Relaxed point defects in Bi2Sn5O13 (P-1)

Each is one defect in a periodic cell, named by the atoms that it adds and removes. Nearby atoms may have rearranged, and its site needn't be the most stable one. Unless it was free, the lattice is the bulk crystal's, which may come from another functional.

One O vacancy (Bi12O77Sn30, charge +2), loosely relaxed in r2SCAN+rVV10:
119
Lattice="5.7577 7.6705 0.0205 -8.8299 3.9618 0.0005 -2.0185 -0.4798 18.4029" pbc="T T T"
O -1.759 1.551 0.082
O -2.71 5.535 0.06
O -3.822 9.382 0.093
O -4.186 3.092 0.636
O -5.277 6.93 0.702
O 2.466 6.835 0.787
Sn -4.425 5.08 0.977
Sn 3.27 4.949 1.053
Sn 2.239 8.852 1.061
Sn -0.478 2.012 1.607
Sn -1.382 5.932 1.586
Sn -2.528 9.775 1.635
O -8.449 4.12 1.943
O -0.705 4.01 1.977
O -1.713 7.947 1.994
O -3.094 5.49 2.623
O -2.196 1.531 2.655
O -5.479 4.87 2.678
O 1.025 8.884 2.684
O -4.247 9.284 2.656
O 2.16 4.662 2.77
O -0.196 6.234 3.268
O 0.554 2.229 3.447
Sn -7.194 4.457 3.527
O -1.594 10.099 3.587
Sn 0.358 4.279 3.717
Sn -0.605 8.194 3.698
Bi -3.522 2.54 4.095
Bi 3.121 6.175 4.103
Bi -4.376 6.444 4.1
O -1.194 3.885 5.003
O -2.119 7.52 4.982
O -6.273 5.179 5.128
O 1.485 5.072 5.202
O 0.525 8.975 5.167
O -3.724 5.166 5.736
O -4.753 9.016 5.711
O -2.69 1.369 5.769
Bi -2.522 9.093 6.412
Bi -1.666 5.407 6.464
Bi -0.744 1.934 6.619
Sn 2.363 4.749 7.007
Sn -5.477 4.833 6.964
Sn 1.308 8.632 6.995
O -4.712 2.975 7.347
O -5.747 6.832 7.388
O 2.045 6.76 7.374
O -0.571 8.155 7.534
O 0.519 4.165 7.588
O -7.293 4.306 7.553
O -1.902 3.484 7.828
O -1.033 0.148 7.921
O -2.989 7.596 7.873
O -4.208 5.161 8.641
O -5.328 9.047 8.716
O -3.497 1.238 8.8
Sn -3.634 3.258 9.108
Sn -4.616 7.149 9.101
Sn 3.177 7.096 9.109
Sn -8.256 4.049 9.28
Sn -1.457 7.84 9.335
Sn -0.414 3.965 9.368
O 0.351 2.105 9.642
O -0.651 5.978 9.601
O -1.706 9.846 9.627
O -2.083 3.517 10.465
O -3.084 7.354 10.488
O -4.103 11.208 10.493
O -4.583 3.032 10.836
O 2.238 6.731 10.828
O -5.58 6.803 10.798
O -7.145 4.35 11
O -0.329 8.155 11.021
O 0.694 4.275 11.059
Sn -6.414 2.495 11.431
Sn -7.416 6.344 11.441
Sn 0.397 6.291 11.45
Bi -2.503 1.983 12.067
Bi -3.524 5.842 12.07
Bi -4.564 9.739 12.07
O -1.344 5.989 12.65
O -0.338 2.124 12.657
O -2.387 9.881 12.677
O -5.569 2.106 13.225
O -6.593 5.984 13.239
O 1.216 5.936 13.255
O -2.917 3.488 13.503
O 3.86 7.327 13.491
O -3.939 7.36 13.502
Bi -0.541 4.78 14.292
Bi -8.387 4.865 14.298
Bi -1.603 8.656 14.304
Sn -4.499 2.963 14.731
Sn -5.515 6.848 14.736
Sn 2.315 6.77 14.748
O -3.759 1.076 15.11
O -4.767 4.957 15.086
O -5.773 8.842 15.096
O -6.267 2.485 15.654
O 0.565 6.253 15.694
O -7.292 6.38 15.664
O -0.914 1.844 15.788
O -1.898 5.736 15.765
O -2.956 9.594 15.805
O -3.415 3.244 16.506
O 3.395 7.042 16.514
O -4.429 7.123 16.504
Sn -2.629 1.377 16.816
Sn -3.612 5.263 16.772
Sn -4.669 9.129 16.831
Sn -7.379 2.325 17.336
Sn -0.566 6.121 17.347
Sn -8.411 6.194 17.344
O 0.164 4.224 17.721
O -7.62 4.322 17.688
O -0.852 8.104 17.718
O -2.289 5.679 18.334
O -1.311 1.803 18.377
O -3.348 9.553 18.4

One O vacancy (Bi12O77Sn30, charge +1, atomic moments summing to 0.7 μB), loosely relaxed in r2SCAN+rVV10:
119
Lattice="5.7577 7.6705 0.0205 -8.8299 3.9618 0.0005 -2.0185 -0.4798 18.4029" pbc="T T T"
O -1.752 1.556 0.077
O -2.797 5.509 0.064
O -3.815 9.375 0.093
O -4.221 3.066 0.649
O 2.474 6.831 0.745
O -5.301 6.918 0.72
Sn -4.519 5.036 1.049
Sn 2.253 8.838 1.049
Sn 3.28 4.951 1.05
Sn -0.449 2 1.61
Sn -1.464 5.892 1.588
Sn -2.507 9.778 1.646
O -0.72 4.009 1.944
O -8.465 4.11 1.968
O -1.751 7.897 1.972
O -2.187 1.527 2.645
O -3.164 5.386 2.638
O -4.244 9.292 2.647
O 2.153 4.742 2.745
O 1.055 8.812 2.674
O -5.628 4.848 2.751
O -0.256 6.209 3.262
O 0.623 2.316 3.364
O -1.529 10.014 3.514
Sn 0.37 4.3 3.691
Sn -7.363 4.426 3.747
Sn -0.604 8.167 3.68
Bi -3.528 2.521 4.077
Bi 3.162 6.2 4.099
Bi -4.482 6.398 4.097
O -1.168 3.866 4.988
O -2.076 7.513 5.011
O 1.507 5.097 5.187
O -6.217 5.348 5.185
O 0.56 8.941 5.151
O -3.701 5.176 5.745
O -4.736 9.021 5.72
O -2.674 1.372 5.767
Bi -1.636 5.403 6.426
Bi -2.514 9.107 6.386
Bi -0.683 1.86 6.544
Sn 2.381 4.768 6.996
Sn -5.436 4.877 6.992
Sn 1.329 8.65 6.989
O -4.697 2.996 7.35
O 2.057 6.775 7.378
O -5.735 6.865 7.445
O 0.547 4.187 7.578
O -7.255 4.332 7.566
O -0.541 8.186 7.55
O -1.884 3.513 7.828
O -0.998 0.105 7.91
O -2.973 7.618 7.887
O -4.208 5.181 8.69
O -5.315 9.074 8.731
O -3.46 1.256 8.793
Sn -3.597 3.277 9.093
Sn 3.193 7.111 9.104
Sn -4.598 7.185 9.122
Sn -0.404 3.965 9.335
Sn -8.237 4.055 9.275
Sn -1.439 7.848 9.327
O 0.362 2.107 9.644
O -0.65 5.981 9.607
O -1.707 9.852 9.644
O -2.06 3.525 10.474
O -3.064 7.378 10.507
O -4.095 11.247 10.503
O -4.559 3.021 10.822
O 2.247 6.746 10.828
O -5.565 6.838 10.825
O 0.702 4.28 11.04
O -7.117 4.361 10.997
O -0.314 8.159 11.02
Sn -6.397 2.5 11.423
Sn 0.402 6.288 11.44
Sn -7.41 6.355 11.436
Bi -2.505 1.993 12.047
Bi -3.524 5.855 12.061
Bi -4.565 9.759 12.054
O -0.334 2.128 12.653
O -1.344 5.998 12.651
O -2.379 9.892 12.672
O -5.561 2.108 13.219
O 1.217 5.925 13.246
O -6.595 5.992 13.239
O -2.916 3.488 13.502
O 3.854 7.318 13.498
O -3.935 7.363 13.508
Bi -0.563 4.779 14.293
Bi -8.393 4.865 14.293
Bi -1.612 8.659 14.297
Sn -4.499 2.961 14.729
Sn -5.515 6.844 14.737
Sn 2.299 6.762 14.748
O -3.769 1.071 15.107
O -4.775 4.952 15.086
O -5.793 8.833 15.104
O -6.279 2.494 15.645
O 0.535 6.255 15.684
O -7.286 6.355 15.672
O -0.917 1.846 15.777
O -1.93 5.709 15.772
O -2.965 9.588 15.795
O -3.429 3.235 16.505
O 3.389 7.036 16.506
O -4.435 7.118 16.502
Sn -2.632 1.371 16.812
Sn -3.654 5.248 16.801
Sn -4.676 9.124 16.834
Sn -7.385 2.314 17.333
Sn -0.6 6.103 17.349
Sn -8.41 6.185 17.35
O 0.17 4.217 17.708
O -7.655 4.302 17.709
O -0.849 8.096 17.697
O -2.33 5.663 18.341
O -1.313 1.799 18.355
O -3.347 9.531 18.386

One Bi vacancy (Bi11O78Sn30, charge -3), loosely relaxed in r2SCAN+rVV10:
119
Lattice="5.7577 7.6705 0.0205 -8.8299 3.9618 0.0005 -2.0185 -0.4798 18.4029" pbc="T T T"
O -1.782 1.634 0.075
O -2.783 5.439 0.095
O -3.843 9.416 0.058
O -5.19 6.983 0.586
O -4.292 3.074 0.71
O 2.508 6.868 0.714
Sn 3.269 4.976 1.118
Sn -4.555 5.079 1.081
Sn 2.242 8.856 1.122
Sn -0.45 2.059 1.636
Sn -1.477 5.921 1.649
Sn -2.499 9.811 1.601
O -8.559 4.138 1.917
O -0.684 4.06 1.919
O -1.722 7.931 1.894
O -2.17 1.582 2.637
O -3.23 5.5 2.65
O -4.192 9.33 2.632
O 2.153 4.631 2.698
O -5.769 5.092 2.655
O 1.157 8.669 2.802
O -1.17 10.167 3.111
O -0.307 6.256 3.3
O 0.584 2.301 3.398
Sn 0.436 4.341 3.716
Sn -7.443 4.395 3.711
Sn -0.66 8.25 3.706
Bi -3.493 2.476 4.213
Bi -4.528 6.476 4.161
Bi 3.608 6.576 4.304
O -1.248 3.968 4.83
O -3.132 11.121 4.832
O -2.263 7.814 4.883
O -6.21 5.116 5.135
O 1.526 5.185 5.185
O 0.313 9.14 5.243
O -2.843 0.985 5.542
O -3.702 5.289 5.792
O -4.738 9.104 5.864
Bi -1.533 5.399 6.343
Bi -2.602 9.481 6.426
Sn 1.364 8.618 6.943
Sn -5.418 4.822 6.959
Sn 2.337 4.76 6.973
O -4.485 2.994 7.235
O 2.05 6.749 7.441
O -5.762 6.83 7.369
O 0.501 4.335 7.568
O -7.059 4.001 7.658
O -0.418 8.217 7.717
O -1.986 3.959 7.949
O -2.996 7.656 7.968
O -3.892 11.073 7.98
O -3.247 1.271 8.714
O -4.444 5.117 8.817
O -5.554 8.945 8.879
Sn -3.557 3.276 9.045
Sn 3.246 7.06 9.075
Sn -4.622 7.153 9.087
Sn -8.233 4.026 9.237
Sn -0.411 3.943 9.267
Sn -1.469 7.828 9.34
O 0.429 2.094 9.582
O -0.688 5.958 9.701
O -1.834 9.796 9.812
O -2.022 3.423 10.487
O -9.884 3.761 10.581
O -3.088 7.343 10.56
O -4.53 2.912 10.781
O 2.257 6.781 10.843
O -5.542 6.823 10.866
O 0.689 4.242 11.031
O -7.094 4.347 10.995
O -0.34 8.132 11.093
Sn -6.387 2.483 11.416
Sn -7.405 6.334 11.401
Sn 0.404 6.258 11.426
Bi -2.524 1.945 11.992
Bi -3.583 5.86 12.027
Bi -4.553 9.819 11.991
O -0.326 2.103 12.646
O -1.364 5.978 12.673
O -2.372 9.941 12.727
O -5.554 2.138 13.227
O 1.209 5.893 13.245
O -6.588 5.961 13.232
O -2.894 3.452 13.508
O -3.945 7.346 13.522
O 3.846 7.283 13.522
Bi -0.627 4.764 14.288
Bi -8.399 4.862 14.279
Bi -1.608 8.665 14.291
Sn -4.475 2.958 14.73
Sn 2.274 6.747 14.744
Sn -5.523 6.83 14.733
O -3.781 1.059 15.122
O -4.797 4.937 15.125
O -5.816 8.819 15.113
O -7.31 6.384 15.642
O -6.26 2.481 15.66
O 0.502 6.279 15.677
O -0.925 1.839 15.774
O -1.954 5.718 15.786
O -2.959 9.571 15.781
O -3.39 3.242 16.489
O 3.385 7.036 16.487
O -4.453 7.108 16.507
Sn -2.634 1.362 16.831
Sn -3.665 5.242 16.844
Sn -4.689 9.121 16.825
Sn -7.38 2.331 17.346
Sn -8.407 6.222 17.343
Sn -0.605 6.123 17.371
O 0.141 4.243 17.714
O -7.637 4.325 17.672
O -0.857 8.119 17.728
O -3.367 9.575 18.328
O -1.302 1.795 18.351
O -2.348 5.704 18.355

One Bi vacancy (Bi11O78Sn30, charge -2, atomic moments summing to 0.9 μB), loosely relaxed in r2SCAN+rVV10:
119
Lattice="5.7577 7.6705 0.0205 -8.8299 3.9618 0.0005 -2.0185 -0.4798 18.4029" pbc="T T T"
O -1.769 1.643 0.077
O -2.775 5.455 0.104
O -3.835 9.409 0.063
O -5.202 6.98 0.61
O -4.288 3.075 0.714
O 2.516 6.871 0.713
Sn 3.274 4.982 1.113
Sn -4.544 5.077 1.071
Sn 2.259 8.858 1.113
Sn -0.437 2.068 1.633
Sn -2.497 9.811 1.602
Sn -1.475 5.933 1.664
O -8.567 4.136 1.943
O -0.678 4.072 1.939
O -1.728 7.936 1.943
O -2.147 1.566 2.633
O -4.19 9.329 2.638
O 2.153 4.678 2.71
O -5.764 5.079 2.664
O -3.236 5.496 2.656
O 1.182 8.664 2.8
O -1.166 10.179 3.114
O 0.604 2.307 3.401
O -0.345 6.266 3.361
Sn 0.434 4.348 3.722
Sn -7.455 4.387 3.715
Sn -0.622 8.284 3.713
Bi -4.617 6.418 4.127
Bi -3.446 2.463 4.205
Bi 3.537 6.514 4.289
O -1.225 3.946 4.854
O -3.125 11.095 4.884
O -2.198 7.923 4.982
O -6.234 5.117 5.143
O 1.574 5.188 5.173
O 0.358 9.181 5.233
O -2.833 0.943 5.536
O -3.72 5.273 5.772
O -4.742 9.106 5.886
Bi -1.552 5.377 6.349
Bi -2.668 9.523 6.475
Sn 1.367 8.618 6.935
Sn 2.318 4.744 6.987
Sn -5.419 4.803 6.957
O -4.495 2.984 7.257
O -5.783 6.809 7.374
O 0.473 4.32 7.538
O 2.009 6.739 7.458
O -7.087 3.948 7.611
O -0.466 8.27 7.669
O -1.997 3.948 7.943
O -3.02 7.741 7.945
O -3.875 11.005 7.959
O -3.224 1.261 8.692
O -4.437 5.119 8.796
O -5.575 8.936 8.87
Sn -3.557 3.267 9.056
Sn 3.231 7.043 9.075
Sn -4.636 7.147 9.086
Sn -8.228 4.018 9.237
Sn -0.416 3.937 9.257
Sn -1.465 7.834 9.333
O 0.436 2.085 9.555
O -0.664 5.969 9.659
O -1.824 9.797 9.804
O -2.021 3.424 10.482
O -9.885 3.744 10.539
O -3.084 7.307 10.516
O -4.533 2.909 10.779
O 2.255 6.777 10.841
O -5.547 6.825 10.861
O 0.685 4.24 11.009
O -7.092 4.347 10.98
O -0.34 8.13 11.078
Sn -6.388 2.482 11.422
Sn -7.409 6.333 11.398
Sn 0.401 6.254 11.418
Bi -2.52 1.949 12.007
Bi -3.573 5.848 12.036
Bi -4.552 9.814 12
O -0.324 2.099 12.637
O -1.365 5.972 12.658
O -2.373 9.939 12.719
O -5.554 2.136 13.227
O 1.205 5.893 13.24
O -6.59 5.964 13.229
O -2.901 3.463 13.502
O 3.843 7.288 13.512
O -3.944 7.352 13.508
Bi -0.618 4.772 14.293
Bi -8.389 4.867 14.286
Bi -1.608 8.669 14.297
Sn -4.477 2.964 14.733
Sn -5.519 6.835 14.73
Sn 2.273 6.752 14.742
O -3.775 1.067 15.117
O -4.788 4.945 15.124
O -5.809 8.826 15.103
O -7.303 6.385 15.647
O -6.263 2.488 15.658
O 0.504 6.279 15.677
O -0.919 1.846 15.778
O -1.949 5.723 15.792
O -2.958 9.58 15.784
O -3.39 3.248 16.492
O 3.382 7.039 16.488
O -4.451 7.114 16.506
Sn -2.629 1.368 16.828
Sn -3.659 5.251 16.848
Sn -4.688 9.125 16.822
Sn -7.378 2.33 17.348
Sn -8.401 6.225 17.347
Sn -0.604 6.127 17.374
O 0.147 4.246 17.72
O -7.634 4.326 17.68
O -0.845 8.124 17.726
O -3.364 9.57 18.334
O -1.295 1.794 18.355
O -2.345 5.716 18.37

One Sn vacancy (Bi12O78Sn29, charge -4), loosely relaxed in r2SCAN+rVV10:
119
Lattice="5.7577 7.6705 0.0205 -8.8299 3.9618 0.0005 -2.0185 -0.4798 18.4029" pbc="T T T"
O -1.665 1.511 0.001
O -2.864 5.513 0.031
O -0.306 6.138 0.011
O -3.785 9.389 0.051
O -4.133 3.074 0.605
O 2.536 6.876 0.692
O -5.323 6.956 0.888
Sn 2.267 8.889 0.952
Sn 3.286 4.977 1.069
Sn -0.404 1.958 1.586
Sn -1.662 5.747 1.596
Sn -2.484 9.739 1.628
O -0.619 3.965 1.868
O -8.41 4.077 1.958
O -1.848 7.818 1.969
O -2.183 1.55 2.555
O 1.036 8.768 2.616
O -4.24 9.416 2.627
O 2.166 4.895 2.755
O -2.916 5.069 3.019
O 0.832 2.3 3.226
O -5.464 4.256 3.163
O -0.319 6.155 3.232
O -1.587 9.926 3.504
Sn 0.444 4.291 3.631
Sn -0.625 8.104 3.64
Bi -4.577 6.109 3.727
Sn -7.396 4.321 3.774
Bi -3.654 2.649 3.874
Bi 3.273 6.345 4.133
O -1.058 3.711 4.926
O -9.07 3.932 4.901
O -2.09 7.521 4.999
O 0.468 8.981 5.13
O 1.483 5.172 5.181
O -6.535 5.392 5.288
O -3.837 5.157 5.683
O -2.726 1.353 5.757
O -4.754 9.065 5.755
Bi -1.682 5.281 6.247
Bi -0.628 1.5 6.341
Bi -2.553 9.119 6.304
Sn -5.501 4.926 6.946
Sn 1.335 8.71 6.936
Sn 2.338 4.806 6.969
O -4.757 3.034 7.363
O 2.029 6.813 7.398
O -5.783 6.912 7.446
O 0.516 4.304 7.607
O -0.504 8.227 7.608
O -7.273 4.339 7.654
O -0.991 -0.06 7.941
O -2.002 3.757 7.897
O -3.012 7.686 7.921
O -4.366 5.211 8.733
O -3.414 1.314 8.77
O -5.411 9.082 8.783
Sn -3.639 3.332 9.086
Sn 3.143 7.131 9.118
Sn -4.645 7.214 9.123
Sn -0.461 3.979 9.3
Sn -8.278 4.066 9.327
Sn -1.465 7.863 9.319
O 0.289 2.111 9.696
O -0.706 5.997 9.663
O -1.78 9.855 9.725
O -2.089 3.54 10.506
O -3.094 7.376 10.516
O -4.147 11.3 10.563
O -4.615 3.05 10.801
O 2.194 6.791 10.841
O -5.611 6.855 10.839
O 0.687 4.293 11.009
O -7.165 4.372 11.058
O -0.357 8.163 11.056
Sn -6.417 2.506 11.457
Sn 0.363 6.278 11.463
Sn -7.453 6.371 11.493
Bi -3.519 5.842 12.048
Bi -2.391 1.992 12.086
Bi -4.527 9.766 12.09
O -0.315 2.195 12.722
O -1.358 5.946 12.668
O -2.366 9.854 12.722
O -5.534 2.156 13.229
O 1.212 5.909 13.255
O -6.549 6.038 13.27
O -2.886 3.524 13.511
O -3.886 7.35 13.497
O 3.83 7.316 13.483
Bi -0.592 4.706 14.356
Bi -1.538 8.642 14.38
Bi -8.256 4.887 14.625
Sn -4.453 2.98 14.748
Sn -5.453 6.881 14.749
Sn 2.292 6.761 14.756
O -3.693 1.087 15.071
O -4.794 4.96 15.134
O -5.687 8.884 15.063
O -6.187 2.437 15.662
O 0.546 6.236 15.705
O -7.234 6.555 15.721
O -0.87 2.068 15.762
O -1.946 5.671 15.792
O -2.872 9.561 15.8
O 3.486 7.071 16.444
O -3.372 3.243 16.493
O -4.345 7.168 16.47
Sn -2.518 1.408 16.783
Sn -4.587 9.163 16.831
O -7.897 4.299 16.907
Sn -3.677 5.253 16.897
Sn -7.29 2.457 17.406
Sn -0.629 6.09 17.384
Sn -8.242 6.169 17.528
O -0.877 8.086 17.601
O 0.167 4.219 17.714
O -1.222 1.714 18.351
O -3.303 9.586 18.395

One Sn vacancy (Bi12O78Sn29, charge -3, atomic moments summing to 0.9 μB), loosely relaxed in r2SCAN+rVV10:
119
Lattice="5.7577 7.6705 0.0205 -8.8299 3.9618 0.0005 -2.0185 -0.4798 18.4029" pbc="T T T"
O -1.661 1.518 0.017
O -2.909 5.302 0.056
O -3.794 9.435 0.061
O -4.046 3.219 0.517
O 2.485 6.888 0.724
O -5.268 6.976 0.798
Sn 2.298 8.92 0.965
Sn 3.28 4.982 1.062
Sn -0.38 1.963 1.597
Sn -1.639 5.741 1.644
Sn -2.484 9.749 1.634
O -0.599 3.974 1.87
O -8.398 4.086 1.964
O -1.876 7.802 1.961
O 0.975 8.938 2.52
O -2.185 1.588 2.561
O -4.24 9.423 2.619
O 2.195 4.854 2.766
O -2.906 5.07 3.03
O 0.832 2.303 3.242
O -5.446 4.272 3.163
O -0.249 6.186 3.196
O -1.584 9.926 3.502
Sn 0.466 4.296 3.648
Sn -0.611 8.121 3.619
Sn -7.379 4.326 3.78
Bi -4.568 6.116 3.788
Bi -3.637 2.688 3.913
Bi 3.292 6.336 4.147
O -1.053 3.743 4.923
O -9.049 3.93 4.906
O -2.061 7.518 4.985
O 0.538 8.938 5.085
O 1.498 5.178 5.189
O -6.495 5.403 5.281
O -3.816 5.154 5.695
O -2.703 1.364 5.769
O -4.742 9.045 5.752
Bi -1.648 5.286 6.283
Bi -2.537 9.108 6.307
Bi -0.611 1.496 6.353
Sn 1.351 8.7 6.93
Sn 2.347 4.802 6.98
Sn -5.491 4.923 6.957
O -4.748 3.025 7.349
O 2.046 6.81 7.397
O -5.78 6.908 7.457
O -7.269 4.335 7.642
O 0.515 4.312 7.603
O -0.496 8.22 7.585
O -0.987 -0.053 7.942
O -1.99 3.743 7.898
O -3.001 7.675 7.916
O -4.357 5.206 8.734
O -3.42 1.306 8.777
O -5.397 9.082 8.786
Sn -3.634 3.326 9.082
Sn 3.149 7.13 9.123
Sn -4.633 7.213 9.13
Sn -0.453 3.976 9.304
Sn -8.27 4.062 9.322
Sn -1.451 7.859 9.31
O 0.303 2.111 9.689
O -0.694 5.994 9.66
O -1.766 9.852 9.71
O -2.086 3.543 10.506
O -3.081 7.375 10.516
O -4.141 11.3 10.563
O -4.602 3.05 10.804
O -5.596 6.853 10.848
O 2.206 6.779 10.856
O 0.693 4.291 11.013
O -0.345 8.158 11.044
O -7.161 4.368 11.053
Sn -6.41 2.501 11.445
Sn 0.367 6.274 11.467
Sn -7.445 6.37 11.483
Bi -3.524 5.841 12.046
Bi -2.414 2.006 12.077
Bi -4.547 9.772 12.078
O -0.32 2.207 12.721
O -1.357 5.956 12.677
O -2.368 9.852 12.71
O -5.526 2.11 13.21
O 1.202 5.898 13.275
O -6.551 6.01 13.262
O -2.908 3.525 13.517
O -3.887 7.322 13.539
O 3.823 7.308 13.494
Bi -1.562 8.607 14.328
Bi -0.586 4.725 14.368
Bi -8.306 4.905 14.561
Sn -4.475 2.952 14.731
Sn 2.289 6.75 14.77
Sn -5.482 6.864 14.755
O -3.704 1.072 15.089
O -4.837 4.932 15.145
O -5.697 8.866 15.087
O -6.209 2.404 15.638
O 0.524 6.264 15.733
O -7.292 6.585 15.677
O -0.898 2.077 15.758
O -1.967 5.699 15.816
O -2.89 9.475 15.808
O -3.403 3.221 16.497
O 3.494 7.06 16.451
O -4.462 7.098 16.563
Sn -2.521 1.392 16.784
Sn -4.603 9.139 16.843
O -7.904 4.314 16.878
Sn -3.696 5.207 16.86
Sn -7.328 2.469 17.344
Sn -0.666 6.121 17.407
Sn -8.271 6.193 17.487
O 0.104 4.245 17.735
O -0.889 8.14 17.683
O -1.224 1.717 18.349
O -2.431 5.691 18.405
O -3.289 9.589 18.403

One interstitial O atom (Bi12O79Sn30, charge -2), loosely relaxed in r2SCAN+rVV10:
121
Lattice="5.7577 7.6705 0.0205 -8.8299 3.9618 0.0005 -2.0185 -0.4798 18.4029" pbc="T T T"
O -1.802 1.646 0.087
O -2.794 5.386 0.116
O -3.844 9.369 0.058
O -5.21 6.974 0.59
O 2.531 6.86 0.7
O -4.373 3.043 0.757
Sn 3.269 4.958 1.083
Sn -4.572 5.064 1.089
Sn 2.224 8.848 1.105
Sn -2.509 9.692 1.619
Sn -0.463 2.006 1.653
Sn -1.509 5.778 1.724
O -8.615 4.027 1.933
O -1.717 7.826 1.942
O -0.552 4.006 2.006
O -5.955 5.21 2.538
O -2.23 1.632 2.635
O -4.209 9.217 2.637
O -3.294 5.308 2.671
O 2.15 4.864 2.759
O 1.151 8.59 2.788
O -1.272 10.05 3.225
O 0.464 2.171 3.446
O -0.455 6.114 3.441
Sn -7.429 4.321 3.653
Sn -0.609 8.129 3.717
Sn 0.564 4.245 3.909
Bi 3.268 6.413 4.101
Bi -3.554 2.542 4.177
Bi -4.841 6.411 4.22
O -8.896 3.802 4.989
O -1.164 3.806 4.998
O -5.934 4.59 5.026
O -2.162 7.758 4.981
O 1.949 3.26 5.185
O 1.409 5.777 5.172
O 0.498 9.008 5.208
O -2.678 1.281 5.736
O -4.76 9.099 5.703
O -3.711 5.34 5.903
Bi -0.484 1.495 6.303
Bi -1.581 5.409 6.355
Bi -2.632 9.239 6.405
Sn 2.289 4.676 6.75
Sn -5.42 4.833 7.005
Sn 1.34 8.613 7.004
O -4.688 2.97 7.404
O 2.023 6.758 7.449
O -5.75 6.81 7.459
O 0.513 4.302 7.574
O -7.285 4.393 7.56
O -0.506 8.199 7.632
O -0.956 -0.046 7.9
O -1.985 3.832 7.933
O -2.994 7.628 7.938
O -5.395 9.027 8.674
O -3.346 1.274 8.801
O -4.416 5.136 8.88
Sn -3.584 3.29 9.108
Sn 3.179 7.049 9.079
Sn -4.644 7.197 9.101
Sn -0.427 3.99 9.288
Sn -8.256 4.072 9.28
Sn -1.473 7.86 9.329
O 0.334 2.119 9.66
O -0.717 5.992 9.693
O -1.707 9.882 9.67
O -2.049 3.506 10.528
O -3.108 7.439 10.546
O -4.117 11.24 10.516
O 2.235 6.74 10.85
O -4.541 2.962 10.86
O -5.586 6.914 10.869
O 0.666 4.288 11.042
O -7.127 4.379 11.013
O -0.35 8.17 11.061
Sn -6.408 2.51 11.432
Sn 0.372 6.291 11.447
Sn -7.433 6.38 11.438
Bi -2.554 2.01 12.029
Bi -3.576 5.893 12.015
Bi -4.605 9.76 12.042
O -0.346 2.135 12.672
O -1.386 6.02 12.679
O -2.4 9.903 12.685
O -6.594 5.966 13.236
O -5.595 2.147 13.25
O 1.173 5.926 13.264
O -2.946 3.497 13.515
O -3.957 7.343 13.531
O 3.829 7.29 13.525
Bi -0.637 4.798 14.317
Bi -8.426 4.866 14.291
Bi -1.63 8.667 14.304
Sn -5.538 6.824 14.75
Sn -4.509 2.966 14.759
Sn 2.257 6.755 14.762
O -3.796 1.068 15.125
O -5.82 8.823 15.101
O -4.832 4.935 15.165
O -7.34 6.391 15.646
O -6.276 2.459 15.691
O 0.489 6.259 15.706
O -0.948 1.828 15.78
O -1.982 5.737 15.805
O -2.983 9.594 15.785
O -3.392 3.245 16.495
O 3.354 7.032 16.508
O -4.471 7.109 16.521
Sn -2.655 1.362 16.843
Sn -4.703 9.122 16.826
Sn -3.683 5.245 16.879
Sn -8.433 6.195 17.35
Sn -7.411 2.314 17.364
Sn -0.644 6.102 17.396
O 0.105 4.217 17.732
O -7.644 4.31 17.679
O -0.881 8.1 17.734
O -1.313 1.736 18.365
O -2.365 5.653 18.403
O -3.382 9.524 18.352
